Relaxed structures from a DFT study of Ta(CO)2 adsorbed on Si-terminated TaSi2(10-12)

They can include metastable forms and reference structures, such as a clean host or a free molecule. Learned potentials proposed many of the starting structures, and made any amorphous part.

A slab (C2O2Si60Ta28), relaxed in rev-vdW-DF2 with the first 45 atoms held:
92
Lattice="14.3049 0 0 -4.6427 10.6756 0 0 0 25" pbc="T T F"
Si 10.787 1.638 6
Si 6.519 2.264 6.038
Si -0.298 5.197 6
Si 9.74 5.822 6.038
Si 2.923 8.755 6
Si -1.344 9.381 6.038
Si 13.721 0.529 6.488
Si 2.636 4.087 6.488
Si 5.857 7.646 6.488
Ta 8.317 0.564 6.88
Si 4.068 1.101 6.86
Ta 11.538 4.123 6.88
Si 7.289 4.66 6.86
Ta 0.454 7.681 6.88
Si 10.509 8.218 6.86
Ta 0.257 3.004 7.31
Ta 3.478 6.563 7.31
Ta 6.698 10.121 7.31
Ta 1.67 0.107 7.74
Ta 4.891 3.665 7.74
Ta 8.112 7.224 7.74
Si 9.069 3.049 7.759
Si -2.015 6.607 7.759
Si 1.205 10.166 7.759
Si 12.182 1.921 8.132
Si 1.098 5.48 8.132
Si 4.319 9.038 8.132
Si 6.761 2.045 8.581
Si 2.493 2.671 8.62
Si 9.981 5.604 8.581
Si 5.714 6.229 8.62
Si -1.103 9.162 8.581
Si 8.935 9.788 8.62
Si 9.695 0.936 9.069
Si -1.389 4.494 9.069
Si 1.831 8.053 9.069
Si 0.042 1.508 9.442
Si 3.263 5.067 9.442
Si 6.483 8.625 9.442
Ta 4.291 0.971 9.461
Ta 7.512 4.53 9.461
Ta 10.733 8.088 9.461
Ta 10.536 3.411 9.891
Ta -0.548 6.97 9.891
Ta 2.672 10.528 9.891
Ta 11.951 0.532 10.319
Si 5.048 3.438 10.31
Ta 0.868 4.047 10.286
Si 8.263 6.997 10.309
Ta 4.083 7.637 10.317
Si -2.81 10.555 10.307
Si 8.183 2.32 10.705
Si 11.38 5.882 10.706
Si 0.318 9.44 10.719
Si 2.72 2.447 11.228
Si 12.763 3.068 11.174
Si 1.702 6.635 11.18
Si 4.914 10.21 11.18
Si 5.924 6.017 11.259
Si 9.135 9.579 11.266
Si 5.646 1.351 11.72
Si 8.875 4.913 11.712
Si -2.198 8.472 11.701
Ta 0.308 1.411 12.013
Ta 3.515 4.966 12.03
Si -0.737 5.415 11.961
Ta 6.73 8.532 12.029
Si 2.525 9.036 12.22
Si 10.407 1.94 12.257
Ta 3.317 0.228 12.391
Ta 6.547 3.787 12.387
Ta 9.758 7.354 12.399
Ta 7.902 0.915 12.85
Si 1.144 3.855 12.934
Ta 11.169 4.503 12.875
Ta 0.031 7.97 12.853
Si 12.213 0.341 12.954
Si 4.355 7.419 12.953
Si 4.12 2.674 13.233
Si 7.377 6.236 13.238
Si -3.691 9.789 13.223
Si 13.059 2.844 13.607
Si 8.86 3.322 13.627
Si 1.815 6.27 13.628
Si 4.934 9.806 13.592
Si 0.987 10.412 13.627
Si -2.359 6.967 13.715
Ta -0.534 5.275 14.501
C 0.849 4.301 15.755
C -1.922 5.109 16.091
O 1.622 3.754 16.422
O 11.626 5.024 16.959

A slab (C2O2Si60Ta28), relaxed in rev-vdW-DF2 with the first 45 atoms held:
92
Lattice="14.3049 0 0 -4.6427 10.6756 0 0 0 25" pbc="T T F"
Si 10.787 1.638 6
Si 6.519 2.264 6.038
Si -0.298 5.197 6
Si 9.74 5.822 6.038
Si 2.923 8.755 6
Si -1.344 9.381 6.038
Si 13.721 0.529 6.488
Si 2.636 4.087 6.488
Si 5.857 7.646 6.488
Ta 8.317 0.564 6.88
Si 4.068 1.101 6.86
Ta 11.538 4.123 6.88
Si 7.289 4.66 6.86
Ta 0.454 7.681 6.88
Si 10.509 8.218 6.86
Ta 0.257 3.004 7.31
Ta 3.478 6.563 7.31
Ta 6.698 10.121 7.31
Ta 1.67 0.107 7.74
Ta 4.891 3.665 7.74
Ta 8.112 7.224 7.74
Si 9.069 3.049 7.759
Si -2.015 6.607 7.759
Si 1.205 10.166 7.759
Si 12.182 1.921 8.132
Si 1.098 5.48 8.132
Si 4.319 9.038 8.132
Si 6.761 2.045 8.581
Si 2.493 2.671 8.62
Si 9.981 5.604 8.581
Si 5.714 6.229 8.62
Si -1.103 9.162 8.581
Si 8.935 9.788 8.62
Si 9.695 0.936 9.069
Si -1.389 4.494 9.069
Si 1.831 8.053 9.069
Si 0.042 1.508 9.442
Si 3.263 5.067 9.442
Si 6.483 8.625 9.442
Ta 4.291 0.971 9.461
Ta 7.512 4.53 9.461
Ta 10.733 8.088 9.461
Ta 10.536 3.411 9.891
Ta -0.548 6.97 9.891
Ta 2.672 10.528 9.891
Ta 11.952 0.489 10.286
Si 5.042 3.439 10.31
Ta 0.862 4.079 10.317
Si 8.274 6.997 10.307
Ta 4.087 7.649 10.319
Si -2.815 10.555 10.31
Si 8.159 2.323 10.706
Si 11.402 5.881 10.719
Si 0.32 9.437 10.705
Si 12.786 3.076 11.179
Si 1.694 6.652 11.18
Si 9.161 9.564 11.228
Si 4.9 10.185 11.175
Si 2.704 2.459 11.259
Si 5.914 6.021 11.266
Si 5.654 1.354 11.712
Si 8.886 4.913 11.701
Si -2.217 8.468 11.72
Ta 0.295 1.407 12.03
Si 10.348 1.857 11.961
Ta 3.509 4.974 12.029
Ta 6.749 8.528 12.014
Si -0.696 5.478 12.22
Si 2.544 9.057 12.257
Ta 3.326 0.229 12.387
Ta 6.537 3.795 12.399
Ta 9.759 7.345 12.391
Si 12.229 0.297 12.934
Ta 7.948 0.945 12.875
Ta 11.116 4.411 12.853
Ta 0.039 8.032 12.85
Si 1.134 3.86 12.953
Si 4.35 7.458 12.954
Si 4.157 2.677 13.238
Si 7.394 6.231 13.223
Si -3.743 9.791 13.233
Si 12.901 2.713 13.628
Si 1.711 6.246 13.592
Si -2.233 6.853 13.627
Si 5.196 9.962 13.607
Si 0.997 10.439 13.627
Si 8.725 3.408 13.714
Ta 10.554 1.718 14.501
C 11.941 0.746 15.752
C 9.171 1.56 16.096
O 12.716 0.2 16.418
O 8.418 1.479 16.968

A slab (C2O2Si60Ta28), relaxed in rev-vdW-DF2 with the first 45 atoms held:
92
Lattice="14.3049 0 0 -4.6427 10.6756 0 0 0 25" pbc="T T F"
Si 10.787 1.638 6
Si 6.519 2.264 6.038
Si -0.298 5.197 6
Si 9.74 5.822 6.038
Si 2.923 8.755 6
Si -1.344 9.381 6.038
Si 13.721 0.529 6.488
Si 2.636 4.087 6.488
Si 5.857 7.646 6.488
Ta 8.317 0.564 6.88
Si 4.068 1.101 6.86
Ta 11.538 4.123 6.88
Si 7.289 4.66 6.86
Ta 0.454 7.681 6.88
Si 10.509 8.218 6.86
Ta 0.257 3.004 7.31
Ta 3.478 6.563 7.31
Ta 6.698 10.121 7.31
Ta 1.67 0.107 7.74
Ta 4.891 3.665 7.74
Ta 8.112 7.224 7.74
Si 9.069 3.049 7.759
Si -2.015 6.607 7.759
Si 1.205 10.166 7.759
Si 12.182 1.921 8.132
Si 1.098 5.48 8.132
Si 4.319 9.038 8.132
Si 6.761 2.045 8.581
Si 2.493 2.671 8.62
Si 9.981 5.604 8.581
Si 5.714 6.229 8.62
Si -1.103 9.162 8.581
Si 8.935 9.788 8.62
Si 9.695 0.936 9.069
Si -1.389 4.494 9.069
Si 1.831 8.053 9.069
Si 0.042 1.508 9.442
Si 3.263 5.067 9.442
Si 6.483 8.625 9.442
Ta 4.291 0.971 9.461
Ta 7.512 4.53 9.461
Ta 10.733 8.088 9.461
Ta 10.536 3.411 9.891
Ta -0.548 6.97 9.891
Ta 2.672 10.528 9.891
Ta 11.951 0.532 10.319
Si 5.048 3.438 10.31
Ta 0.868 4.047 10.286
Si 8.263 6.997 10.31
Ta 4.082 7.637 10.317
Si -2.81 10.555 10.307
Si 8.183 2.32 10.705
Si 11.38 5.881 10.706
Si 0.317 9.44 10.72
Si 2.72 2.447 11.228
Si 12.764 3.068 11.173
Si 1.701 6.634 11.18
Si 4.914 10.21 11.18
Si 5.924 6.017 11.259
Si 9.135 9.579 11.265
Si 5.646 1.351 11.72
Si 8.875 4.912 11.712
Si -2.198 8.471 11.702
Ta 0.308 1.41 12.013
Ta 3.515 4.965 12.03
Si -0.737 5.415 11.962
Ta 6.73 8.532 12.029
Si 2.525 9.036 12.22
Si 10.407 1.94 12.257
Ta 3.317 0.228 12.391
Ta 6.547 3.787 12.387
Ta 9.758 7.353 12.399
Ta 7.902 0.915 12.85
Si 1.142 3.855 12.934
Ta 11.169 4.503 12.874
Ta 0.032 7.969 12.854
Si 12.213 0.34 12.954
Si 4.355 7.418 12.953
Si 4.12 2.674 13.233
Si 7.377 6.235 13.238
Si -3.691 9.789 13.223
Si 13.055 2.84 13.605
Si 8.86 3.322 13.627
Si 1.815 6.27 13.628
Si 4.931 9.804 13.592
Si 0.987 10.412 13.627
Si -2.359 6.966 13.716
Ta -0.535 5.27 14.501
C 0.848 4.295 15.753
C -1.929 5.068 16.081
O 1.62 3.745 16.42
O 11.617 4.96 16.944

A slab (C2O2Si60Ta28), relaxed in rev-vdW-DF2 with the first 45 atoms held:
92
Lattice="14.3049 0 0 -4.6427 10.6756 0 0 0 25" pbc="T T F"
Si 10.787 1.638 6
Si 6.519 2.264 6.038
Si -0.298 5.197 6
Si 9.74 5.822 6.038
Si 2.923 8.755 6
Si -1.344 9.381 6.038
Si 13.721 0.529 6.488
Si 2.636 4.087 6.488
Si 5.857 7.646 6.488
Ta 8.317 0.564 6.88
Si 4.068 1.101 6.86
Ta 11.538 4.123 6.88
Si 7.289 4.66 6.86
Ta 0.454 7.681 6.88
Si 10.509 8.218 6.86
Ta 0.257 3.004 7.31
Ta 3.478 6.563 7.31
Ta 6.698 10.121 7.31
Ta 1.67 0.107 7.74
Ta 4.891 3.665 7.74
Ta 8.112 7.224 7.74
Si 9.069 3.049 7.759
Si -2.015 6.607 7.759
Si 1.205 10.166 7.759
Si 12.182 1.921 8.132
Si 1.098 5.48 8.132
Si 4.319 9.038 8.132
Si 6.761 2.045 8.581
Si 2.493 2.671 8.62
Si 9.981 5.604 8.581
Si 5.714 6.229 8.62
Si -1.103 9.162 8.581
Si 8.935 9.788 8.62
Si 9.695 0.936 9.069
Si -1.389 4.494 9.069
Si 1.831 8.053 9.069
Si 0.042 1.508 9.442
Si 3.263 5.067 9.442
Si 6.483 8.625 9.442
Ta 4.291 0.971 9.461
Ta 7.512 4.53 9.461
Ta 10.733 8.088 9.461
Ta 10.536 3.411 9.891
Ta -0.548 6.97 9.891
Ta 2.672 10.528 9.891
Ta 11.942 0.507 10.321
Si 5.052 3.448 10.318
Ta 0.859 4.075 10.299
Si 8.253 6.989 10.296
Ta 4.069 7.63 10.294
Si -2.81 10.581 10.342
Si 8.177 2.319 10.688
Si 11.416 5.861 10.699
Si 0.338 9.419 10.702
Si 9.195 9.57 11.064
Si 2.679 2.479 11.226
Si 12.787 3.047 11.182
Si 1.673 6.652 11.191
Si 4.914 10.168 11.16
Si 5.916 6.036 11.279
Si -2.186 8.504 11.607
Si 5.695 1.343 11.693
Si 8.872 4.902 11.708
Ta 3.491 4.995 12.033
Ta 0.266 1.336 12.057
Ta 6.791 8.533 12.063
Si 10.311 1.961 12.15
Si -0.69 5.496 12.19
Si 2.537 9.014 12.194
Ta 3.394 0.29 12.398
Ta 6.569 3.793 12.379
Ta 9.77 7.311 12.355
Ta 7.917 0.909 12.841
Ta 11.134 4.429 12.825
Si 1.075 3.818 12.945
Si 4.393 7.423 12.941
Ta 0.012 8.047 12.885
Si 12.043 0.382 12.993
Si 4.23 2.764 13.125
Si 7.403 6.193 13.265
Si 9.186 9.576 13.458
Si 12.8 2.67 13.614
Si 8.88 3.323 13.648
Si 1.638 6.188 13.597
Si 5.005 9.862 13.587
Si 1.09 10.394 13.639
Si -2.265 6.616 13.794
Ta -2.759 9.082 14.103
C 2.625 0.468 14.274
O 2.197 0.26 15.407
C 10.637 8.195 15.794
O 10.135 7.702 16.71
